Relaxed structures from a DFT study of these cases:
- C on O's site with added F near the interface of amorphous Al2O3 on amorphous InGaZnO4
- C on O's site near the interface of amorphous Al2O3 on amorphous InGaZnO4

They can include metastable forms and reference structures, such as a clean host or a free molecule. Learned potentials proposed many of the starting structures, and made any amorphous part.

A periodic cell (Al52CFGa20In20O157Zn20, net moment 1 μB), relaxed in r2SCAN:
271
Lattice="11 0 0 0 11 0 0 0 25.6374" pbc="T T T"
O 7.574 9.476 0.224
O 0.284 9.914 0.228
Ga 8.3 3.751 0.298
In 2.57 3.952 0.483
Zn 6.952 0.252 0.674
Zn 3.555 0.547 0.688
O 5.704 7.184 0.654
In 9.416 9.088 1.043
Ga 5.692 5.299 1.062
O 8.963 5.331 1.079
In 3.577 7.512 1.084
O 1.39 7.718 1.135
O 5.838 3.233 1.16
In 10.945 6.141 1.166
O 3.839 5.383 1.316
O 3.078 2.211 1.64
O 9.092 2.664 1.59
Zn 10.997 2.894 1.628
O 3.347 9.822 1.604
O 0.414 0.97 1.728
Zn 1.47 9.648 1.827
O 0.927 4.478 2.175
O 5.83 0.292 2.346
O 8.795 10.61 2.437
O 9.645 7.545 2.533
Ga 5.801 2.123 2.556
O 6.396 5.561 2.848
Zn 8.443 5.821 2.934
Ga 10.367 0.306 3.067
O 4.294 7.704 3.086
Ga 2.844 2.034 3.435
Zn 8.866 2.89 3.488
O 0.397 9.732 3.479
In 4.269 9.885 3.5
O 1.063 6.726 3.705
O 7.168 2.114 3.799
O 4.598 2.693 3.869
Zn 4.977 4.703 3.938
Ga 1.332 4.883 3.965
Ga 10.742 7.982 3.964
In 7.381 10.931 4.099
O 2.909 0.376 4.177
O 9.382 4.566 4.226
O 1.624 3.017 4.347
Zn 2.887 7.119 4.287
In 6.038 7.33 4.269
O 6.038 9.392 4.441
O 10.108 1.475 4.46
O 3.202 5.186 4.554
O 7.935 6.899 4.98
Zn 1.589 10.185 5.017
O 2.95 8.841 5.129
O 8.773 10.069 5.446
Ga 5.73 2.443 5.471
O 6.175 4.256 5.496
Zn 0.139 2.96 5.645
O 10.676 8.141 5.768
O 6.597 0.907 5.899
O 0.855 4.929 5.902
In 8.32 4.998 5.935
O 5.018 6.846 6.074
In 9.784 0.553 6.448
In 2.789 4.077 6.383
O 4.142 2.361 6.542
In 8.678 8.243 6.558
O 0.821 10.76 6.705
Zn 0.317 6.561 6.758
In 3.858 8.3 6.945
Zn 2.746 0.94 7.026
O 9.738 2.644 6.991
O 1.506 2.531 7.157
O 4.175 10.426 7.243
Zn 5.667 5.394 7.263
O 9.419 6.319 7.368
O 1.753 7.699 7.65
In 6.398 10.828 7.621
O 7.451 4.428 7.738
O 7.054 8.814 7.75
Ga 0.816 9.311 7.886
O 4.028 4.527 8.025
O 8.455 0.428 8.1
In 8.109 2.564 8.462
Ga 4.412 2.715 8.488
O 6.091 1.912 8.553
O 10.126 9.07 8.639
In 0.244 3.069 8.775
Zn 8.51 5.54 8.983
O 4.218 8.395 9.042
O 3.343 1.199 9.075
O 5.952 6.138 9.114
Ga 3.935 10.307 9.14
O 1.974 9.855 9.27
O 10.903 1.151 9.536
O 9.429 3.837 9.607
In 6.317 8.147 9.605
Zn 2.281 7.719 9.697
O 5.787 10.449 9.757
O 1.731 3.857 9.959
In 9.335 10.919 9.959
Zn 1.628 0.595 10.058
Ga 9.993 7.91 10.142
Ga 4.711 5.253 10.153
O 8.316 7.083 10.196
O 4.593 3.368 10.334
O 0.502 6.957 10.413
Zn 6.072 1.442 10.479
O 8.048 1.521 10.545
O 3.192 6.255 10.633
Ga 2.921 2.992 11.164
O 9.714 9.377 11.311
F 3.58 10.23 11.288
In 1.283 5.317 11.552
O 2.132 1.421 11.695
In 9.18 2.858 11.663
C 2.972 8.977 11.7
O 5.518 5.947 11.794
Zn 7.52 6.243 11.905
Ga 4.218 7.408 11.884
O 5.856 8.551 11.975
O 10.976 3.673 12.144
O 5.315 1.28 12.232
Zn 5.602 10.43 12.279
O 8.166 4.533 12.406
O 2.871 4.198 12.513
O 10.085 1.157 12.792
Ga 0.913 1.37 13.061
Ga 9.687 8.901 13.103
O 8.238 7.696 13.187
Ga 1.988 9.236 13.332
Zn 4.299 5.059 13.426
O 3.545 7.006 13.516
O 0.412 8.234 13.504
O 0.586 5.597 13.624
Ga 5.895 2.156 13.717
Ga 6.644 8.357 13.812
O 7.747 2.239 13.857
Al 10.992 3.998 13.894
O 5.842 3.966 13.996
O 1.386 10.848 14.004
Al 7.779 4.099 14.073
O 6.372 10.159 14.099
O 1.007 2.647 14.351
O 9.439 9.922 14.582
Al 0.58 6.918 14.704
In 9.284 1.06 14.802
O 9.485 3.871 14.846
O 2.958 9.132 14.988
O 7.475 5.585 15.069
Al 3.637 7.446 15.298
O 5.712 7.588 15.252
O 5.31 1.455 15.365
O 4.131 5.663 15.537
O 1.961 6.724 15.723
O 10.162 7.2 15.687
Al 1.922 10.418 15.71
Al 6.203 10.941 15.675
O 3.059 3.38 15.886
Al 5.837 5.62 15.861
Al 9.789 8.966 16.048
Al 1.386 2.522 16.115
Al 2.49 5.036 16.167
Al 8.592 6.481 16.153
O 7.836 0.28 16.253
O 2.239 0.997 16.321
O 10.532 1.865 16.419
Al 4.579 2.73 16.448
O 0.694 4.258 16.41
O 8.146 8.259 16.37
O 0.415 9.659 16.401
Al 9.854 3.566 16.686
O 5.775 4.032 16.806
O 5.495 9.766 16.776
Al 6.466 8.214 16.935
O 8.097 2.752 17.241
O 8.908 5.097 17.238
O 3.95 7.691 17.299
O 6.667 6.381 17.371
O 2.694 10.132 17.648
Al 7.296 4.235 17.665
Al 7.912 1.114 17.804
O 4.287 1.884 17.949
O 2.578 5.223 17.928
Al 4.18 9.325 17.865
O 1.525 2.526 18.127
Al 0.942 9.557 18.108
Al 2.612 1.032 18.169
Al 2.752 6.893 18.362
O 10.28 3.465 18.549
Al 1.111 4.311 18.518
O 1.364 7.93 18.579
O 10.172 9.068 18.609
O 6.485 0.51 18.667
Al 10.889 1.778 18.737
O 6.713 8.493 18.716
O 9.333 0.786 18.788
O 0.867 0.174 18.874
O 0.079 5.736 18.868
Al 7.185 6.778 19.149
Al 9.444 5.019 19.233
O 8.916 6.813 19.348
Al 10.677 7.411 19.289
O 7.451 4.7 19.359
Al 5.105 1.479 19.494
O 4.539 9.342 19.645
Al 9.475 10.277 19.693
Al 6.374 9.953 19.809
O 3.328 0.844 19.908
O 3.457 6.763 19.98
O 1.831 4.257 20.318
O 5.94 6.373 20.352
O 0.43 1.881 20.514
O 5.971 2.778 20.463
O 7.983 10.158 20.534
Al 0.969 0.169 20.761
Al 6.141 4.605 20.785
Al 4.843 7.751 20.762
O 5.566 0.33 20.903
O 2.049 9.726 20.865
O 9.764 4.695 20.963
Al 2.93 5.456 21.034
O 0.099 7.444 21.015
Al 3.742 10.43 20.981
O 10.431 10.353 21.124
Al 1.302 3.016 21.461
O 6.201 8.758 21.474
O 4.363 4.559 21.62
Al 6.59 1.643 21.824
Al 0.066 5.756 21.824
Al 1.657 8.146 21.782
O 3.622 8.275 22.023
O 1.842 6.274 22.166
Al 7.585 9.601 22.159
O 8.254 2.328 22.252
O 7.175 4.843 22.302
Al 8.854 4.179 22.393
O 2.686 2.445 22.489
O 1.006 0.42 22.577
O 0.462 3.984 22.644
O 3.865 10.929 22.781
Al 4.134 3.362 22.906
Al 10.603 10.217 22.903
O 6.99 0.094 23.029
O 9.053 9.065 23.018
O 5.602 2.39 23.129
O 9.796 5.92 23.114
Al 2.471 0.857 23.321
O 0.753 8.819 23.286
O 5.021 6.436 23.597
Al 4.147 7.91 23.643
Al 6.574 5.756 23.702
Al 9.284 7.445 23.773
Al 5.348 10.827 23.756
Al 8.696 1.709 23.871
O 9.99 0.525 24.203
O 9.311 3.53 24.197
O 7.579 7.155 24.195
Al 0.094 3.95 24.328
O 5.364 9.121 24.26
O 4.053 3.479 24.675
O 2.835 8.049 24.778
O 2.156 0.551 24.985
Al 5.709 2.647 25.014
Al 1.048 8.382 25.018
O 6.692 4.604 25.087
O 5.198 0.813 25.239
O 7.498 1.954 25.181
O 0.993 5.161 25.214
O 10.263 7.657 25.244
Al 6.564 8.217 25.203
O 0.586 2.588 25.336
Al 0.444 0.752 25.497

A periodic cell (Al52CFGa20In20O157Zn20, net moment 1 μB), relaxed in r2SCAN:
271
Lattice="11 0 0 0 11 0 0 0 25.6374" pbc="T T T"
O 7.575 9.477 0.213
O 0.284 9.91 0.22
Ga 8.302 3.753 0.301
In 2.57 3.948 0.478
Zn 6.959 0.253 0.679
Zn 3.562 0.537 0.683
O 5.708 7.18 0.653
In 9.413 9.087 1.04
Ga 5.691 5.293 1.069
O 8.963 5.326 1.097
In 3.581 7.509 1.073
O 1.39 7.714 1.132
O 5.837 3.225 1.16
In 10.943 6.141 1.176
O 3.836 5.382 1.307
O 3.079 2.204 1.629
O 9.091 2.656 1.586
Zn 10.992 2.887 1.624
O 3.341 9.806 1.591
O 0.408 0.963 1.726
Zn 1.463 9.643 1.825
O 0.929 4.465 2.166
O 5.809 0.279 2.337
O 8.778 10.61 2.431
O 9.626 7.549 2.533
Ga 5.784 2.112 2.555
O 6.385 5.548 2.855
Zn 8.437 5.817 2.958
Ga 10.35 0.308 3.063
O 4.295 7.689 3.08
Ga 2.83 2.03 3.423
Zn 8.841 2.883 3.482
O 0.375 9.727 3.467
In 4.265 9.873 3.485
O 1.021 6.708 3.69
O 7.155 2.086 3.788
O 4.583 2.686 3.869
Zn 4.968 4.697 3.957
Ga 1.319 4.863 3.957
Ga 10.719 7.986 3.967
O 2.906 0.367 4.149
In 7.366 10.921 4.104
O 9.354 4.544 4.246
Zn 2.851 7.108 4.233
O 1.608 2.996 4.345
In 6.029 7.314 4.281
O 10.083 1.47 4.461
O 3.183 5.182 4.548
O 6.021 9.381 4.452
O 7.924 6.872 4.981
Zn 1.579 10.204 4.989
O 2.913 8.826 5.082
Ga 5.688 2.429 5.482
O 6.161 4.229 5.505
O 8.743 10.063 5.464
Zn 0.084 2.965 5.633
O 10.646 8.134 5.775
O 6.577 0.91 5.91
O 0.825 4.905 5.871
In 8.265 4.951 5.956
O 5.026 6.815 6.096
In 2.761 4.067 6.381
In 9.735 0.572 6.461
O 4.107 2.35 6.552
In 8.647 8.223 6.57
Zn 0.257 6.513 6.722
O 0.777 10.759 6.661
In 3.831 8.281 6.887
Zn 2.684 0.95 7.005
O 9.644 2.678 6.976
O 1.439 2.549 7.155
O 4.136 10.402 7.179
Zn 5.624 5.403 7.353
O 9.383 6.275 7.366
O 1.712 7.641 7.566
In 6.357 10.787 7.597
O 6.999 8.762 7.734
O 7.372 4.439 7.785
Ga 0.744 9.257 7.785
O 3.979 4.517 8.027
O 8.399 0.415 8.107
In 8.025 2.549 8.497
Ga 4.375 2.7 8.524
O 6.029 1.861 8.641
O 10.059 9.034 8.577
In 0.177 3.112 8.763
O 3.266 1.171 9.004
Zn 8.482 5.524 9.006
O 4.137 8.361 8.997
Ga 3.854 10.265 9.059
O 1.875 9.787 9.182
O 5.883 6.123 9.262
O 10.852 1.159 9.436
Zn 2.243 7.632 9.539
O 9.361 3.814 9.624
In 6.262 8.157 9.618
O 5.72 10.354 9.685
O 1.627 4.004 9.945
Zn 1.558 0.57 9.961
In 9.322 10.917 9.953
Ga 9.96 7.914 10.109
O 8.301 7.071 10.198
Ga 4.635 5.249 10.283
O 4.446 3.384 10.351
O 0.49 6.989 10.383
Zn 6.079 1.165 10.537
O 8.032 1.482 10.569
O 3.217 6.466 10.76
F 3.286 10.448 11.031
Ga 2.764 3.057 11.128
O 9.752 9.377 11.293
O 1.984 1.491 11.602
In 1.195 5.409 11.598
In 9.136 2.85 11.691
Zn 7.486 6.277 11.92
O 5.407 5.747 11.998
O 6.046 8.264 11.991
Ga 4.358 7.349 12.054
C 3.526 9.58 12.108
O 10.895 3.757 12.158
O 5.354 1.17 12.292
O 8.094 4.538 12.403
O 2.788 4.258 12.494
Zn 5.198 10.298 12.749
O 10.091 1.134 12.773
Ga 0.913 1.3 13.062
Ga 9.794 8.921 13.094
O 8.397 7.661 13.245
Ga 2.165 9.103 13.374
Zn 4.303 4.799 13.461
O 3.307 7.329 13.515
O 0.506 8.221 13.476
Ga 5.983 2.058 13.724
O 0.622 5.593 13.693
O 7.824 2.222 13.841
Al 10.994 3.995 13.909
Ga 6.808 8.323 13.858
O 1.409 10.785 13.97
O 5.871 3.846 14.081
Al 7.776 4.091 14.08
O 6.476 10.116 14.166
O 0.999 2.617 14.327
O 9.487 9.913 14.587
Al 0.62 6.943 14.729
In 9.329 1.036 14.799
O 9.483 3.906 14.856
O 7.463 5.594 15.057
O 3.029 9.207 15.12
O 5.724 7.585 15.24
Al 3.646 7.499 15.331
O 5.369 1.409 15.395
O 4.128 5.678 15.363
O 10.204 7.227 15.708
Al 1.904 10.451 15.68
Al 6.268 10.914 15.74
O 3.087 3.385 15.84
Al 5.824 5.649 15.845
O 1.987 6.756 15.773
Al 1.393 2.526 16.098
Al 2.493 5.039 16.131
Al 8.633 6.477 16.1
Al 9.801 8.982 16.083
O 7.904 0.264 16.288
O 2.248 1.008 16.317
O 8.145 8.242 16.334
O 10.536 1.88 16.41
Al 4.607 2.725 16.424
O 0.716 4.262 16.373
O 0.43 9.686 16.409
Al 9.848 3.575 16.681
O 5.746 4.072 16.806
O 5.525 9.744 16.806
Al 6.48 8.192 16.954
O 8.08 2.784 17.233
O 8.915 5.119 17.225
O 3.979 7.676 17.3
O 6.648 6.373 17.382
Al 7.283 4.283 17.65
O 2.713 10.164 17.707
Al 7.932 1.146 17.817
O 4.299 1.902 17.937
O 2.61 5.215 17.895
Al 4.182 9.324 17.863
O 1.536 2.537 18.117
Al 0.97 9.578 18.111
Al 2.631 1.044 18.168
Al 2.754 6.886 18.348
O 10.291 3.477 18.531
Al 1.139 4.317 18.512
O 1.377 7.941 18.566
O 10.174 9.079 18.581
O 6.498 0.524 18.653
Al 10.903 1.794 18.747
O 6.749 8.488 18.725
O 9.344 0.817 18.806
O 0.104 5.743 18.848
O 0.861 0.188 18.881
Al 9.462 5.028 19.223
Al 7.204 6.772 19.162
O 8.938 6.817 19.345
Al 10.693 7.419 19.273
O 7.462 4.719 19.353
Al 5.119 1.494 19.484
O 4.558 9.343 19.64
Al 9.489 10.29 19.684
Al 6.389 9.957 19.802
O 3.344 0.871 19.908
O 3.463 6.764 19.965
O 1.847 4.264 20.309
O 5.948 6.379 20.359
O 0.442 1.895 20.518
O 5.987 2.787 20.457
O 7.996 10.168 20.527
Al 0.977 0.178 20.763
Al 6.149 4.611 20.788
Al 4.852 7.758 20.757
O 5.578 0.338 20.889
O 2.067 9.739 20.86
O 9.78 4.699 20.952
Al 2.942 5.465 21.031
O 0.117 7.452 20.999
Al 3.759 10.451 20.968
O 10.444 10.351 21.117
Al 1.316 3.03 21.461
O 6.21 8.766 21.471
O 4.371 4.562 21.617
Al 6.6 1.648 21.822
Al 0.074 5.767 21.819
Al 1.67 8.154 21.776
O 3.628 8.264 22.018
O 8.265 2.333 22.248
O 1.848 6.277 22.161
Al 7.594 9.608 22.152
O 7.186 4.847 22.301
Al 8.867 4.187 22.388
O 2.693 2.45 22.489
O 1.012 0.423 22.576
O 0.469 3.994 22.642
O 3.876 10.934 22.772
Al 4.142 3.367 22.906
Al 10.61 10.219 22.9
O 6.993 0.097 23.021
O 9.059 9.068 23.012
O 5.612 2.398 23.124
O 9.796 5.929 23.098
Al 2.48 0.858 23.319
O 0.759 8.819 23.28
O 5.026 6.429 23.599
Al 4.151 7.902 23.639
Al 6.581 5.753 23.706
Al 9.285 7.448 23.77
Al 5.355 10.822 23.753
Al 8.704 1.716 23.87
O 9.995 0.527 24.198
O 9.318 3.538 24.196
O 7.583 7.154 24.194
Al 0.1 3.949 24.327
O 5.364 9.116 24.257
O 4.058 3.478 24.673
O 2.834 8.04 24.769
O 2.161 0.545 24.981
Al 5.713 2.645 25.013
Al 1.048 8.376 25.014
O 6.697 4.603 25.091
O 5.203 0.811 25.233
O 7.503 1.954 25.177
O 0.991 5.163 25.216
O 10.264 7.654 25.241
Al 6.565 8.214 25.202
O 0.592 2.584 25.331
Al 0.449 0.747 25.492

A periodic cell (Al52CFGa20In20O157Zn20, charge +2, net moment 1 μB), relaxed in r2SCAN:
271
Lattice="11 0 0 0 11 0 0 0 25.6374" pbc="T T T"
O 7.624 9.479 0.248
Ga 8.349 3.802 0.31
O 0.319 9.928 0.271
In 2.628 3.97 0.482
Zn 6.995 0.264 0.635
Zn 3.579 0.541 0.657
O 5.737 7.201 0.694
Ga 5.747 5.312 1.085
In 3.598 7.506 1.118
In 9.458 9.081 1.093
O 5.895 3.236 1.174
O 9.001 5.369 1.153
In 10.978 6.156 1.157
O 1.415 7.723 1.159
O 3.892 5.38 1.363
O 3.127 2.218 1.616
O 9.141 2.691 1.573
Zn 0.046 2.925 1.634
O 3.396 9.805 1.565
O 0.482 1.004 1.76
Zn 1.52 9.645 1.861
O 0.98 4.518 2.196
O 5.88 0.29 2.318
O 8.882 10.621 2.467
Ga 5.83 2.116 2.562
O 9.718 7.576 2.64
O 6.445 5.548 2.89
Zn 8.546 5.845 3.04
Ga 10.445 0.33 3.1
O 4.279 7.723 3.147
Ga 2.854 2.034 3.402
Zn 8.83 2.913 3.443
In 4.392 9.896 3.422
O 0.488 9.771 3.547
O 7.183 2.08 3.829
O 1.15 6.796 3.814
O 4.609 2.701 3.873
Zn 5.009 4.684 3.925
Ga 1.442 4.945 3.95
O 3.016 0.353 4.072
Ga 10.838 8.051 4.056
In 7.429 10.909 4.067
O 9.445 4.502 4.305
In 6.084 7.294 4.262
O 6.144 9.331 4.344
O 1.703 3.047 4.391
Zn 2.946 7.207 4.444
O 10.112 1.532 4.461
O 3.28 5.231 4.623
Zn 1.761 10.273 5.037
O 7.972 6.813 5.05
O 3.016 8.867 5.403
Ga 5.658 2.37 5.475
Zn 10.978 3.129 5.508
O 6.241 4.147 5.541
O 8.765 10.078 5.494
O 6.373 0.756 5.823
O 0.881 4.95 5.88
O 10.777 8.198 5.931
In 8.353 4.876 6.048
O 5.134 6.859 6.142
In 2.74 3.988 6.334
In 9.703 0.68 6.415
O 4.093 2.39 6.629
In 8.677 8.221 6.552
O 0.691 10.827 6.577
Zn 0.338 6.499 6.814
O 9.49 2.901 6.909
Zn 5.641 5.285 7.088
O 1.327 2.598 7.171
In 3.876 8.098 7.184
O 9.459 6.277 7.395
Zn 2.233 0.899 7.452
Ga 0.698 9.241 7.634
In 6.411 10.816 7.62
O 1.764 7.631 7.816
O 4.493 9.951 7.803
O 7.236 8.89 7.92
O 7.263 4.625 7.979
O 8.416 0.553 8.085
O 4.049 4.649 8.091
Ga 4.407 2.708 8.499
In 8.011 2.659 8.539
O 6.048 1.845 8.597
O 10.129 9.113 8.687
In 0.147 3.211 8.761
O 1.967 10.148 8.757
Zn 8.643 5.568 9.026
O 3.341 1.246 9.137
O 4.846 7.234 9.353
O 10.776 1.301 9.512
Ga 3.799 10.348 9.48
O 9.4 3.892 9.688
Zn 1.886 7.713 9.788
In 6.554 8.414 9.802
Ga 4.322 5.366 9.918
Zn 1.431 0.566 10.015
O 1.673 3.923 9.969
In 9.289 10.975 9.959
O 8.154 7.02 10.217
Ga 9.802 7.989 10.164
O 5.627 10.425 10.172
O 4.517 3.468 10.306
O 0.221 6.924 10.486
Zn 6.021 1.519 10.566
O 7.976 1.598 10.555
O 2.895 6.332 10.786
O 3.109 9.065 10.931
Ga 2.877 2.988 11.126
F 0.599 10.029 11.143
O 9.106 9.352 11.292
Ga 4.267 7.537 11.429
O 2.126 1.389 11.598
In 1.103 5.252 11.58
O 5.359 5.915 11.647
In 9.159 2.842 11.724
Zn 7.432 6.205 11.943
O 5.821 8.496 12.041
Zn 5.563 10.442 12.248
O 5.195 1.316 12.29
O 0.006 3.523 12.308
O 8.146 4.533 12.415
O 2.814 4.169 12.53
Ga 1.702 9.509 12.512
O 10.011 1.062 12.734
Ga 0.81 1.503 12.885
Zn 4.473 4.802 13.093
Ga 9.562 8.942 13.089
O 0.371 8.309 13.249
O 8.194 7.638 13.263
O 3.727 7.716 13.488
O 0.489 5.638 13.57
C 3.108 8.801 13.703
O 1.416 10.879 13.738
Ga 5.911 2.096 13.759
O 7.757 2.198 13.828
Ga 6.621 8.359 13.838
O 5.891 3.931 14.018
Al 0.098 4.012 14.136
Al 7.811 4.058 14.076
O 6.338 10.159 14.097
O 1.007 2.506 14.355
Al 0.604 7.049 14.537
O 9.477 9.902 14.642
In 9.312 1.045 14.79
O 9.461 3.794 14.862
O 3.156 9.199 14.945
O 7.511 5.564 15.047
O 4.161 5.644 15.302
O 5.725 7.558 15.294
O 5.332 1.425 15.401
Al 1.819 10.54 15.412
O 2.067 6.813 15.476
Al 3.812 7.383 15.511
O 10.259 7.245 15.631
Al 6.237 10.919 15.705
O 3.101 3.377 15.841
Al 5.863 5.545 15.78
O 0.718 4.3 16.002
Al 2.473 5.04 16.002
Al 8.701 6.468 16.044
Al 1.446 2.513 16.084
Al 9.847 8.969 16.162
O 7.863 0.309 16.254
O 2.266 0.952 16.259
O 0.564 9.63 16.263
Al 4.597 2.72 16.449
O 8.195 8.194 16.353
O 10.559 1.867 16.466
Al 9.799 3.54 16.689
O 5.778 4.027 16.779
O 5.55 9.695 16.767
Al 6.549 8.153 16.961
O 8.957 5.135 17.203
O 8.097 2.809 17.273
O 3.941 7.668 17.318
O 6.638 6.317 17.383
Al 7.294 4.332 17.656
O 2.818 10.152 17.7
Al 7.916 1.151 17.81
O 2.513 5.255 17.776
O 4.306 1.891 17.948
Al 4.265 9.309 17.913
O 1.579 2.572 18.02
Al 1.078 9.595 17.99
Al 2.663 1.011 18.141
Al 2.734 6.867 18.392
O 10.185 9.109 18.376
O 10.369 3.514 18.485
O 1.384 7.961 18.515
O 6.495 0.502 18.643
Al 10.923 1.784 18.634
Al 1.193 4.304 18.625
O 6.745 8.465 18.719
O 0.913 0.191 18.777
O 9.358 0.815 18.759
O 0.159 5.753 18.872
Al 9.498 5.053 19.21
Al 7.228 6.753 19.171
Al 10.723 7.445 19.235
O 8.975 6.85 19.304
O 7.51 4.745 19.359
Al 5.136 1.494 19.498
Al 9.521 10.277 19.608
O 4.593 9.323 19.674
Al 6.418 9.946 19.822
O 3.347 0.867 19.909
O 3.481 6.731 19.968
O 1.923 4.234 20.32
O 0.5 1.902 20.413
O 5.973 6.373 20.372
O 6.024 2.791 20.454
O 8.046 10.142 20.492
Al 1.034 0.182 20.686
Al 6.182 4.61 20.817
Al 4.886 7.747 20.792
O 2.111 9.732 20.838
O 5.604 0.34 20.888
O 9.805 4.725 20.936
O 0.149 7.49 20.963
O 10.508 10.328 21.026
Al 3.788 10.457 20.973
Al 2.975 5.46 21.081
Al 1.329 2.99 21.465
O 6.253 8.768 21.47
O 4.41 4.567 21.645
Al 6.644 1.654 21.834
Al 0.077 5.804 21.803
Al 1.697 8.171 21.779
O 3.65 8.235 22.036
Al 7.642 9.614 22.141
O 1.842 6.277 22.156
O 8.312 2.345 22.257
O 7.228 4.856 22.314
Al 8.916 4.201 22.393
O 1.037 0.467 22.496
O 2.722 2.462 22.502
O 0.458 3.968 22.622
Al 10.653 10.244 22.845
O 3.898 10.928 22.768
Al 4.179 3.364 22.925
O 7.02 0.095 23.002
O 9.114 9.089 22.986
O 5.651 2.401 23.128
O 9.822 5.963 23.086
Al 2.494 0.854 23.298
O 0.804 8.861 23.28
O 5.066 6.437 23.619
Al 6.627 5.773 23.718
Al 4.179 7.904 23.669
Al 5.384 10.823 23.747
Al 9.318 7.48 23.777
Al 8.764 1.743 23.883
O 10.055 0.542 24.178
O 9.357 3.567 24.214
O 7.619 7.183 24.207
Al 0.151 3.94 24.325
O 5.396 9.123 24.271
O 4.113 3.494 24.688
O 2.858 8.033 24.793
O 2.173 0.533 24.956
Al 5.76 2.646 25.022
Al 1.083 8.412 25.028
O 6.754 4.633 25.114
O 5.233 0.818 25.225
O 7.544 1.958 25.174
O 1.036 5.158 25.215
O 10.302 7.678 25.249
Al 6.597 8.23 25.23
O 0.628 2.587 25.347
Al 0.48 0.754 25.514
